Relaxed structures: BaLuO6I

Biaxial strain was applied to BaLuO6I in the (0001) plane. Positive strain is tensile. Indices refer to the conventional cell of the ordered crystal (P312). The atoms and the rest of the lattice relaxed, so that the only stress is the imposed one.

BaLuO6I (P312), relaxed in HSE06 (our DFT code):
{"group": "P312", "cell": {"a": 5.552, "c": 5.58}, "sites": [["Ba", "1c", "1/3", "2/3", 0], ["I", "1b", 0, 0, 0.5], ["Lu", "1f", "2/3", "1/3", 0.5], ["O", "6l", 0.2881, 0.0229, 0.6925]]}

BaLuO6I (P312), relaxed in PBEsol+D3(BJ) (GPAW):
{"group": "P312", "cell": {"a": 5.561, "c": 5.481}, "sites": [["Ba", "1c", "1/3", "2/3", 0], ["I", "1b", 0, 0, 0.5], ["Lu", "1f", "2/3", "1/3", 0.5], ["O", "6l", 0.2972, 0.0272, 0.7022]]}

BaLuO6I (P312), relaxed in BLYP (SIESTA):
{"group": "P312", "cell": {"a": 5.734, "c": 5.682}, "sites": [["Ba", "1c", "1/3", "2/3", 0], ["I", "1b", 0, 0, 0.5], ["Lu", "1f", "2/3", "1/3", 0.5], ["O", "6l", 0.3024, 0.0322, 0.703]]}

BaLuO6I (P312), +1% biaxial strain in the (0001) plane, relaxed in HSE06 (our DFT code):
{"group": "P312", "cell": {"a": 5.607, "c": 5.525}, "sites": [["Ba", "1c", "1/3", "2/3", 0], ["I", "1b", 0, 0, 0.5], ["Lu", "1f", "2/3", "1/3", 0.5], ["O", "6l", 0.2875, 0.0242, 0.6933]]}

BaLuO6I (P312), +1% biaxial strain in the (0001) plane, relaxed in PBEsol (our DFT code):
{"group": "P312", "cell": {"a": 5.596, "c": 5.468}, "sites": [["Ba", "1c", "1/3", "2/3", 0], ["I", "1b", 0, 0, 0.5], ["Lu", "1f", "2/3", "1/3", 0.5], ["O", "6l", 0.2921, 0.0261, 0.6981]]}

BaLuO6I (P312), +1% biaxial strain in the (0001) plane, relaxed in r2SCAN (our DFT code):
{"group": "P312", "cell": {"a": 5.605, "c": 5.519}, "sites": [["Ba", "1c", "1/3", "2/3", 0], ["I", "1b", 0, 0, 0.5], ["Lu", "1f", "2/3", "1/3", 0.5], ["O", "6l", 0.2898, 0.0258, 0.6952]]}

BaLuO6I (P312), +1% biaxial strain in the (0001) plane, relaxed in PBEsol+D3(BJ) (GPAW):
{"group": "P312", "cell": {"a": 5.616, "c": 5.415}, "sites": [["Ba", "1c", "1/3", "2/3", 0], ["I", "1b", 0, 0, 0.5], ["Lu", "1f", "2/3", "1/3", 0.5], ["O", "6l", 0.2968, 0.0285, 0.7033]]}

BaLuO6I (P312), +1% biaxial strain in the (0001) plane, relaxed in BLYP (SIESTA):
{"group": "P312", "cell": {"a": 5.791, "c": 5.618}, "sites": [["Ba", "1c", "1/3", "2/3", 0], ["I", "1b", 0, 0, 0.5], ["Lu", "1f", "2/3", "1/3", 0.5], ["O", "6l", 0.3021, 0.0333, 0.704]]}

BaLuO6I (P312), +2% biaxial strain in the (0001) plane, relaxed in HSE06 (our DFT code):
{"group": "P312", "cell": {"a": 5.663, "c": 5.471}, "sites": [["Ba", "1c", "1/3", "2/3", 0], ["I", "1b", 0, 0, 0.5], ["Lu", "1f", "2/3", "1/3", 0.5], ["O", "6l", 0.2869, 0.0253, 0.6942]]}

BaLuO6I (P312), +2% biaxial strain in the (0001) plane, relaxed in PBEsol (our DFT code):
{"group": "P312", "cell": {"a": 5.652, "c": 5.409}, "sites": [["Ba", "1c", "1/3", "2/3", 0], ["I", "1b", 0, 0, 0.5], ["Lu", "1f", "2/3", "1/3", 0.5], ["O", "6l", 0.2916, 0.0272, 0.6991]]}

BaLuO6I (P312), +2% biaxial strain in the (0001) plane, relaxed in r2SCAN (our DFT code):
{"group": "P312", "cell": {"a": 5.66, "c": 5.46}, "sites": [["Ba", "1c", "1/3", "2/3", 0], ["I", "1b", 0, 0, 0.5], ["Lu", "1f", "2/3", "1/3", 0.5], ["O", "6l", 0.2893, 0.0269, 0.6962]]}

BaLuO6I (P312), +2% biaxial strain in the (0001) plane, relaxed in PBEsol+D3(BJ) (GPAW):
{"group": "P312", "cell": {"a": 5.672, "c": 5.349}, "sites": [["Ba", "1c", "1/3", "2/3", 0], ["I", "1b", 0, 0, 0.5], ["Lu", "1f", "2/3", "1/3", 0.5], ["O", "6l", 0.2963, 0.0296, 0.7044]]}

BaLuO6I (P312), +2% biaxial strain in the (0001) plane, relaxed in BLYP (SIESTA):
{"group": "P312", "cell": {"a": 5.848, "c": 5.556}, "sites": [["Ba", "1c", "1/3", "2/3", 0], ["I", "1b", 0, 0, 0.5], ["Lu", "1f", "2/3", "1/3", 0.5], ["O", "6l", 0.3018, 0.0342, 0.705]]}

BaLuO6I (P312), +3% biaxial strain in the (0001) plane, relaxed in HSE06 (our DFT code):
{"group": "P312", "cell": {"a": 5.718, "c": 5.418}, "sites": [["Ba", "1c", "1/3", "2/3", 0], ["I", "1b", 0, 0, 0.5], ["Lu", "1f", "2/3", "1/3", 0.5], ["O", "6l", 0.2863, 0.0263, 0.6951]]}

BaLuO6I (P312), +3% biaxial strain in the (0001) plane, relaxed in PBEsol (our DFT code):
{"group": "P312", "cell": {"a": 5.707, "c": 5.351}, "sites": [["Ba", "1c", "1/3", "2/3", 0], ["I", "1b", 0, 0, 0.5], ["Lu", "1f", "2/3", "1/3", 0.5], ["O", "6l", 0.291, 0.0281, 0.7]]}

BaLuO6I (P312), +3% biaxial strain in the (0001) plane, relaxed in r2SCAN (our DFT code):
{"group": "P312", "cell": {"a": 5.716, "c": 5.403}, "sites": [["Ba", "1c", "1/3", "2/3", 0], ["I", "1b", 0, 0, 0.5], ["Lu", "1f", "2/3", "1/3", 0.5], ["O", "6l", 0.2886, 0.0279, 0.6972]]}

BaLuO6I (P312), +3% biaxial strain in the (0001) plane, relaxed in PBEsol+D3(BJ) (GPAW):
{"group": "P312", "cell": {"a": 5.727, "c": 5.286}, "sites": [["Ba", "1c", "1/3", "2/3", 0], ["I", "1b", 0, 0, 0.5], ["Lu", "1f", "2/3", "1/3", 0.5], ["O", "6l", 0.2957, 0.0304, 0.7055]]}

BaLuO6I (P312), +3% biaxial strain in the (0001) plane, relaxed in BLYP (SIESTA):
{"group": "P312", "cell": {"a": 5.906, "c": 5.495}, "sites": [["Ba", "1c", "1/3", "2/3", 0], ["I", "1b", 0, 0, 0.5], ["Lu", "1f", "2/3", "1/3", 0.5], ["O", "6l", 0.3014, 0.0348, 0.706]]}

BaLuO6I (P312), +3% biaxial strain in the (0001) plane, other dimensions held, relaxed in HSE06 (our DFT code):
{"group": "P312", "cell": {"a": 5.718, "c": 5.58}, "sites": [["Ba", "1c", "1/3", "2/3", 0], ["I", "1b", 0, 0, 0.5], ["Lu", "1f", "2/3", "1/3", 0.5], ["O", "6l", 0.2861, 0.0259, 0.6904]]}

BaLuO6I (P312), +3% biaxial strain in the (0001) plane, other dimensions held, relaxed in PBEsol (our DFT code):
{"group": "P312", "cell": {"a": 5.707, "c": 5.528}, "sites": [["Ba", "1c", "1/3", "2/3", 0], ["I", "1b", 0, 0, 0.5], ["Lu", "1f", "2/3", "1/3", 0.5], ["O", "6l", 0.2909, 0.0275, 0.6947]]}

BaLuO6I (P312), +3% biaxial strain in the (0001) plane, other dimensions held, relaxed in r2SCAN (our DFT code):
{"group": "P312", "cell": {"a": 5.716, "c": 5.579}, "sites": [["Ba", "1c", "1/3", "2/3", 0], ["I", "1b", 0, 0, 0.5], ["Lu", "1f", "2/3", "1/3", 0.5], ["O", "6l", 0.2885, 0.0272, 0.692]]}

BaLuO6I (P312), +3% biaxial strain in the (0001) plane, other dimensions held, relaxed in PBEsol+D3(BJ) (GPAW):
{"group": "P312", "cell": {"a": 5.727, "c": 5.481}, "sites": [["Ba", "1c", "1/3", "2/3", 0], ["I", "1b", 0, 0, 0.5], ["Lu", "1f", "2/3", "1/3", 0.5], ["O", "6l", 0.2955, 0.0294, 0.6994]]}

BaLuO6I (P312), +3% biaxial strain in the (0001) plane, other dimensions held, relaxed in BLYP (SIESTA):
{"group": "P312", "cell": {"a": 5.906, "c": 5.682}, "sites": [["Ba", "1c", "1/3", "2/3", 0], ["I", "1b", 0, 0, 0.5], ["Lu", "1f", "2/3", "1/3", 0.5], ["O", "6l", 0.3015, 0.0346, 0.7007]]}
